Relaxed structures from a DFT study of Pt(CH2)(CH3) adsorbed on Si-terminated PtSi(011) (axes b < a < c)

They can include metastable forms and reference structures, such as a clean host or a free molecule. Learned potentials proposed many of the starting structures, and made any amorphous part.

A slab (C2H5Pt49Si48), relaxed in rev-vdW-DF2 with the first 48 atoms held:
104
Lattice="13.2958 0 0 -5.9615 11.8844 0 0 0 25" pbc="T T F"
Si 6.135 1.099 6
Si 12.101 1.52 6
Si 1.321 4.07 6
Si 7.286 4.491 6
Si -3.494 7.041 6
Si 2.472 7.462 6
Si 4.988 10.012 6
Si -2.342 10.433 6
Pt 3.877 0.831 6.859
Pt 8.06 2.352 6.859
Pt -0.938 3.802 6.859
Pt 3.245 5.323 6.859
Pt 7.544 6.773 6.859
Pt -1.569 8.294 6.859
Pt 2.729 9.744 6.859
Pt 6.912 11.265 6.859
Pt 10.164 0.376 7.21
Pt 1.167 1.826 7.21
Pt 5.35 3.347 7.21
Pt 9.648 4.797 7.21
Pt 0.535 6.318 7.21
Pt 4.834 7.768 7.21
Pt -4.279 9.289 7.21
Pt 0.019 10.739 7.21
Si 7.906 0.108 8.069
Si 10.422 2.658 8.069
Si 3.091 3.079 8.069
Si 5.607 5.629 8.069
Si -1.723 6.051 8.069
Si 0.793 8.601 8.069
Si 6.758 9.022 8.069
Si -4.021 11.572 8.069
Si 4.608 0.151 9.099
Si 7.124 2.701 9.099
Si -0.206 3.122 9.099
Si 2.31 5.672 9.099
Si 8.275 6.093 9.099
Si -2.505 8.643 9.099
Si 3.461 9.065 9.099
Si 5.977 11.615 9.099
Pt 0.567 0.984 9.958
Pt 4.866 2.433 9.958
Pt 9.049 3.955 9.958
Pt 0.051 5.405 9.958
Pt 4.234 6.926 9.958
Pt 8.533 8.376 9.958
Pt -0.58 9.897 9.958
Pt 3.719 11.347 9.958
Pt -2.685 6.407 10.248
Pt 6.945 0.465 10.28
Pt 11.179 1.971 10.263
Pt 2.137 3.444 10.263
Pt 6.357 4.943 10.265
Pt 1.546 7.901 10.252
Pt 5.806 9.39 10.257
Pt -3.266 10.885 10.258
Si 2.848 1.302 11.121
Si 8.942 1.646 11.109
Si -1.971 4.274 11.123
Si 4.123 4.615 11.116
Si 6.505 7.247 11.115
Si -0.696 7.581 11.09
Si 1.723 10.205 11.125
Si 7.797 10.556 11.116
Si -0.415 1.236 12.285
Si 5.549 1.629 12.288
Si 8.043 4.208 12.282
Si 0.709 4.622 12.291
Si 3.207 7.195 12.283
Si 9.178 7.596 12.279
Si -1.574 10.148 12.3
Si 4.384 10.581 12.298
Pt 10.558 1.009 13.039
Pt 1.553 2.444 13.048
Pt 5.711 3.957 13.027
Pt 10.011 5.411 13.036
Pt 5.213 8.379 13.032
Pt -3.904 9.905 13.039
Pt 0.874 6.933 13.063
Pt 0.411 11.316 13.062
Pt 3.58 0.438 13.204
Pt 7.84 1.919 13.186
Pt -1.241 3.406 13.208
Pt 3.011 4.903 13.194
Pt 7.233 6.373 13.195
Pt -1.816 7.838 13.15
Pt 2.468 9.357 13.198
Pt 6.694 10.824 13.195
Si 3.821 2.737 14.147
Si -1.014 5.695 14.128
Si 4.952 6.13 14.146
Si 1.303 0.173 14.165
Si 9.767 3.162 14.16
Si 7.474 8.669 14.158
Si 0.134 9.057 14.151
Si 2.793 11.775 14.248
Pt 1.508 10.535 15.667
C -0.204 9.284 15.948
H -1.092 9.871 16.219
H -0.054 8.417 16.605
H 3.31 9.895 17.463
C 2.254 10.184 17.548
H 1.683 9.405 18.067
H 2.167 11.139 18.091

A slab (C2H5Pt49Si48), relaxed in rev-vdW-DF2 with the first 48 atoms held:
104
Lattice="13.2958 0 0 -5.9615 11.8844 0 0 0 25" pbc="T T F"
Si 6.135 1.099 6
Si 12.101 1.52 6
Si 1.321 4.07 6
Si 7.286 4.491 6
Si -3.494 7.041 6
Si 2.472 7.462 6
Si 4.988 10.012 6
Si -2.342 10.433 6
Pt 3.877 0.831 6.859
Pt 8.06 2.352 6.859
Pt -0.938 3.802 6.859
Pt 3.245 5.323 6.859
Pt 7.544 6.773 6.859
Pt -1.569 8.294 6.859
Pt 2.729 9.744 6.859
Pt 6.912 11.265 6.859
Pt 10.164 0.376 7.21
Pt 1.167 1.826 7.21
Pt 5.35 3.347 7.21
Pt 9.648 4.797 7.21
Pt 0.535 6.318 7.21
Pt 4.834 7.768 7.21
Pt -4.279 9.289 7.21
Pt 0.019 10.739 7.21
Si 7.906 0.108 8.069
Si 10.422 2.658 8.069
Si 3.091 3.079 8.069
Si 5.607 5.629 8.069
Si -1.723 6.051 8.069
Si 0.793 8.601 8.069
Si 6.758 9.022 8.069
Si -4.021 11.572 8.069
Si 4.608 0.151 9.099
Si 7.124 2.701 9.099
Si -0.206 3.122 9.099
Si 2.31 5.672 9.099
Si 8.275 6.093 9.099
Si -2.505 8.643 9.099
Si 3.461 9.065 9.099
Si 5.977 11.615 9.099
Pt 0.567 0.984 9.958
Pt 4.866 2.433 9.958
Pt 9.049 3.955 9.958
Pt 0.051 5.405 9.958
Pt 4.234 6.926 9.958
Pt 8.533 8.376 9.958
Pt -0.58 9.897 9.958
Pt 3.719 11.347 9.958
Pt 5.791 9.367 10.237
Pt 6.952 0.471 10.266
Pt 11.175 1.972 10.255
Pt 2.136 3.441 10.271
Pt 6.36 4.932 10.256
Pt -2.679 6.414 10.258
Pt 1.546 7.912 10.264
Pt -3.261 10.886 10.255
Si 2.856 1.302 11.119
Si 8.942 1.642 11.114
Si -1.971 4.273 11.118
Si 4.13 4.611 11.126
Si 6.521 7.229 11.109
Si -0.687 7.581 11.118
Si 1.697 10.213 11.122
Si 7.775 10.563 11.082
Si -0.433 1.239 12.288
Si 5.539 1.655 12.285
Si 8.051 4.2 12.29
Si 0.721 4.612 12.291
Si 3.228 7.151 12.29
Si 9.201 7.589 12.304
Si -1.579 10.149 12.28
Si 4.385 10.54 12.282
Pt 10.529 0.977 13.018
Pt 5.734 3.96 13.044
Pt 0.903 6.927 13.04
Pt 5.222 8.336 13.045
Pt -3.919 9.9 12.98
Pt 0.396 11.346 13.048
Pt 1.54 2.413 13.08
Pt 10.028 5.405 13.051
Pt 3.595 0.452 13.215
Pt 7.838 1.9 13.198
Pt -1.24 3.404 13.201
Pt 3.014 4.856 13.209
Pt 7.257 6.386 13.203
Pt -1.791 7.857 13.199
Pt 2.44 9.332 13.198
Pt 6.672 10.828 13.155
Si 1.348 0.157 14.135
Si 4.961 6.11 14.13
Si 2.673 11.624 14.148
Si 3.838 2.727 14.172
Si 9.778 3.134 14.159
Si -0.999 5.699 14.163
Si 7.485 8.732 14.164
Si 0.155 9.095 14.157
Pt 7.62 11.161 15.871
H -0.751 1.751 16.015
C 7.622 8.998 15.964
H 8.571 8.67 16.416
H 6.754 8.61 16.521
C 0.045 1.226 16.564
H 0.94 1.865 16.589
H -0.29 1.044 17.602

A slab (C2H5Pt49Si48), relaxed in rev-vdW-DF2 with the first 48 atoms held:
104
Lattice="13.2958 0 0 -5.9615 11.8844 0 0 0 25" pbc="T T F"
Si 6.135 1.099 6
Si 12.101 1.52 6
Si 1.321 4.07 6
Si 7.286 4.491 6
Si -3.494 7.041 6
Si 2.472 7.462 6
Si 4.988 10.012 6
Si -2.342 10.433 6
Pt 3.877 0.831 6.859
Pt 8.06 2.352 6.859
Pt -0.938 3.802 6.859
Pt 3.245 5.323 6.859
Pt 7.544 6.773 6.859
Pt -1.569 8.294 6.859
Pt 2.729 9.744 6.859
Pt 6.912 11.265 6.859
Pt 10.164 0.376 7.21
Pt 1.167 1.826 7.21
Pt 5.35 3.347 7.21
Pt 9.648 4.797 7.21
Pt 0.535 6.318 7.21
Pt 4.834 7.768 7.21
Pt -4.279 9.289 7.21
Pt 0.019 10.739 7.21
Si 7.906 0.108 8.069
Si 10.422 2.658 8.069
Si 3.091 3.079 8.069
Si 5.607 5.629 8.069
Si -1.723 6.051 8.069
Si 0.793 8.601 8.069
Si 6.758 9.022 8.069
Si -4.021 11.572 8.069
Si 4.608 0.151 9.099
Si 7.124 2.701 9.099
Si -0.206 3.122 9.099
Si 2.31 5.672 9.099
Si 8.275 6.093 9.099
Si -2.505 8.643 9.099
Si 3.461 9.065 9.099
Si 5.977 11.615 9.099
Pt 0.567 0.984 9.958
Pt 4.866 2.433 9.958
Pt 9.049 3.955 9.958
Pt 0.051 5.405 9.958
Pt 4.234 6.926 9.958
Pt 8.533 8.376 9.958
Pt -0.58 9.897 9.958
Pt 3.719 11.347 9.958
Pt 1.561 7.918 10.232
Pt 6.951 0.458 10.282
Pt 11.172 1.972 10.268
Pt 2.136 3.44 10.263
Pt 6.363 4.942 10.268
Pt -2.686 6.408 10.269
Pt 5.804 9.382 10.271
Pt -3.275 10.882 10.26
Si -0.722 7.63 11.049
Si 2.845 1.299 11.121
Si 8.94 1.637 11.127
Si -1.984 4.267 11.134
Si 4.134 4.604 11.128
Si 6.514 7.241 11.128
Si 7.789 10.556 11.118
Si 1.71 10.209 11.156
Si -0.433 1.224 12.29
Si 5.546 1.638 12.302
Si 8.074 4.19 12.306
Si 0.732 4.561 12.278
Si 3.259 7.163 12.262
Si 9.198 7.567 12.283
Si -1.603 10.162 12.266
Si 4.375 10.547 12.297
Pt 0.91 6.883 12.827
Pt 10.546 0.978 13.043
Pt -3.918 9.888 13.03
Pt 1.546 2.414 13.071
Pt 5.743 3.95 13.051
Pt 10.047 5.385 13.126
Pt 5.217 8.366 13.057
Pt 0.379 11.323 13.11
Pt 3.573 0.433 13.206
Pt 7.845 1.889 13.22
Pt -1.223 3.415 13.228
Pt 3.033 4.864 13.209
Pt 7.262 6.366 13.209
Pt -1.798 7.869 13.163
Pt 6.685 10.812 13.202
Pt 2.437 9.321 13.259
Si -0.946 5.77 14.136
Si 0.108 9.061 14.133
Si 1.29 0.155 14.172
Si 3.834 2.718 14.176
Si 9.786 3.131 14.169
Si 4.965 6.114 14.167
Si 7.487 8.66 14.165
Si 2.678 11.619 14.178
Pt 1.116 7.498 15.482
C -0.246 5.953 15.873
H 0.329 5.085 16.232
H -0.995 6.249 16.622
C 1.222 7.952 17.482
H 1.782 8.893 17.59
H 0.229 8.05 17.941
H 1.771 7.13 17.971

A slab (C2H5Pt49Si48), relaxed in rev-vdW-DF2 with the first 48 atoms held:
104
Lattice="13.2958 0 0 -5.9615 11.8844 0 0 0 25" pbc="T T F"
Si 6.135 1.099 6
Si 12.101 1.52 6
Si 1.321 4.07 6
Si 7.286 4.491 6
Si -3.494 7.041 6
Si 2.472 7.462 6
Si 4.988 10.012 6
Si -2.342 10.433 6
Pt 3.877 0.831 6.859
Pt 8.06 2.352 6.859
Pt -0.938 3.802 6.859
Pt 3.245 5.323 6.859
Pt 7.544 6.773 6.859
Pt -1.569 8.294 6.859
Pt 2.729 9.744 6.859
Pt 6.912 11.265 6.859
Pt 10.164 0.376 7.21
Pt 1.167 1.826 7.21
Pt 5.35 3.347 7.21
Pt 9.648 4.797 7.21
Pt 0.535 6.318 7.21
Pt 4.834 7.768 7.21
Pt -4.279 9.289 7.21
Pt 0.019 10.739 7.21
Si 7.906 0.108 8.069
Si 10.422 2.658 8.069
Si 3.091 3.079 8.069
Si 5.607 5.629 8.069
Si -1.723 6.051 8.069
Si 0.793 8.601 8.069
Si 6.758 9.022 8.069
Si -4.021 11.572 8.069
Si 4.608 0.151 9.099
Si 7.124 2.701 9.099
Si -0.206 3.122 9.099
Si 2.31 5.672 9.099
Si 8.275 6.093 9.099
Si -2.505 8.643 9.099
Si 3.461 9.065 9.099
Si 5.977 11.615 9.099
Pt 0.567 0.984 9.958
Pt 4.866 2.433 9.958
Pt 9.049 3.955 9.958
Pt 0.051 5.405 9.958
Pt 4.234 6.926 9.958
Pt 8.533 8.376 9.958
Pt -0.58 9.897 9.958
Pt 3.719 11.347 9.958
Pt 6.941 0.465 10.25
Pt 1.545 7.917 10.244
Pt 11.178 1.959 10.253
Pt 2.136 3.445 10.259
Pt 6.361 4.941 10.26
Pt -2.673 6.418 10.27
Pt 5.805 9.386 10.265
Pt -3.271 10.882 10.267
Si 2.836 1.303 11.118
Si 8.932 1.64 11.082
Si -1.952 4.262 11.125
Si 4.13 4.609 11.112
Si 6.514 7.244 11.121
Si -0.69 7.593 11.126
Si 1.698 10.214 11.117
Si 7.793 10.556 11.123
Si -0.46 1.245 12.295
Si 5.505 1.643 12.28
Si 8.039 4.202 12.29
Si 0.718 4.635 12.303
Si 3.249 7.171 12.282
Si 9.217 7.578 12.287
Si -1.589 10.12 12.292
Si 4.382 10.562 12.288
Pt 10.504 0.998 13.046
Pt 1.528 2.432 13.039
Pt 5.721 3.953 13.043
Pt 10.011 5.372 13.023
Pt 0.928 6.946 12.994
Pt 5.217 8.378 13.05
Pt -3.906 9.882 13.043
Pt 0.378 11.338 13.032
Pt 7.812 1.89 13.145
Pt 3.559 0.422 13.197
Pt -1.219 3.444 13.241
Pt 3.026 4.869 13.192
Pt 7.245 6.379 13.204
Pt -1.77 7.819 13.245
Pt 2.435 9.348 13.202
Pt 6.677 10.832 13.199
Si 9.765 3.145 14.121
Si 0.15 9.087 14.137
Si 2.659 11.639 14.123
Si 1.282 0.172 14.156
Si 3.804 2.717 14.164
Si 4.963 6.108 14.164
Si 7.485 8.673 14.154
Si -0.977 5.728 14.269
H 1.073 5.236 15.652
C 9.644 3.352 15.941
C 0.087 5.633 15.923
Pt -1.869 4.359 15.953
H 8.83 4.008 16.287
H 0.149 6.663 16.299
H 9.676 2.407 16.505
H -0.231 5.005 16.822

A slab (C2H5Pt49Si48), relaxed in rev-vdW-DF2 with the first 48 atoms held:
104
Lattice="13.2958 0 0 -5.9615 11.8844 0 0 0 25" pbc="T T F"
Si 6.135 1.099 6
Si 12.101 1.52 6
Si 1.321 4.07 6
Si 7.286 4.491 6
Si -3.494 7.041 6
Si 2.472 7.462 6
Si 4.988 10.012 6
Si -2.342 10.433 6
Pt 3.877 0.831 6.859
Pt 8.06 2.352 6.859
Pt -0.938 3.802 6.859
Pt 3.245 5.323 6.859
Pt 7.544 6.773 6.859
Pt -1.569 8.294 6.859
Pt 2.729 9.744 6.859
Pt 6.912 11.265 6.859
Pt 10.164 0.376 7.21
Pt 1.167 1.826 7.21
Pt 5.35 3.347 7.21
Pt 9.648 4.797 7.21
Pt 0.535 6.318 7.21
Pt 4.834 7.768 7.21
Pt -4.279 9.289 7.21
Pt 0.019 10.739 7.21
Si 7.906 0.108 8.069
Si 10.422 2.658 8.069
Si 3.091 3.079 8.069
Si 5.607 5.629 8.069
Si -1.723 6.051 8.069
Si 0.793 8.601 8.069
Si 6.758 9.022 8.069
Si -4.021 11.572 8.069
Si 4.608 0.151 9.099
Si 7.124 2.701 9.099
Si -0.206 3.122 9.099
Si 2.31 5.672 9.099
Si 8.275 6.093 9.099
Si -2.505 8.643 9.099
Si 3.461 9.065 9.099
Si 5.977 11.615 9.099
Pt 0.567 0.984 9.958
Pt 4.866 2.433 9.958
Pt 9.049 3.955 9.958
Pt 0.051 5.405 9.958
Pt 4.234 6.926 9.958
Pt 8.533 8.376 9.958
Pt -0.58 9.897 9.958
Pt 3.719 11.347 9.958
Pt 11.175 1.964 10.245
Pt 6.948 0.471 10.26
Pt 2.141 3.446 10.258
Pt 6.366 4.939 10.26
Pt -2.683 6.41 10.282
Pt 1.549 7.914 10.254
Pt 5.807 9.384 10.265
Pt -3.27 10.883 10.265
Si 2.839 1.302 11.119
Si 8.936 1.647 11.094
Si -1.957 4.262 11.12
Si 4.135 4.609 11.118
Si 6.517 7.24 11.121
Si -0.687 7.593 11.111
Si 1.699 10.215 11.12
Si 7.795 10.554 11.117
Si -0.437 1.241 12.283
Si 5.51 1.646 12.279
Si 8.074 4.2 12.31
Si 0.729 4.628 12.303
Si 3.255 7.166 12.284
Si 9.225 7.566 12.286
Si -1.58 10.147 12.282
Si 4.388 10.548 12.287
Pt 10.524 0.991 13.006
Pt 1.55 2.434 13.045
Pt 5.734 3.953 13.038
Pt 0.927 6.949 13.011
Pt 5.226 8.371 13.048
Pt -3.908 9.887 13.034
Pt 0.394 11.342 13.039
Pt 10.052 5.392 13.085
Pt 3.569 0.424 13.198
Pt 7.81 1.875 13.17
Pt -1.213 3.426 13.202
Pt 3.031 4.87 13.198
Pt 7.257 6.372 13.202
Pt -1.779 7.873 13.203
Pt 2.441 9.341 13.198
Pt 6.688 10.826 13.194
Si 0.153 9.094 14.138
Si 1.29 0.172 14.153
Si 3.815 2.719 14.169
Si 9.688 3.018 14.197
Si -0.95 5.761 14.162
Si 4.976 6.104 14.158
Si 7.494 8.663 14.154
Si 2.671 11.623 14.16
Pt 10.897 4.227 15.694
C -0.692 5.482 15.96
H 0.183 4.905 16.283
H -0.89 6.344 16.614
H 11.199 2.355 17.494
C 11.118 3.447 17.576
H 10.198 3.72 18.119
H -1.301 3.857 18.095
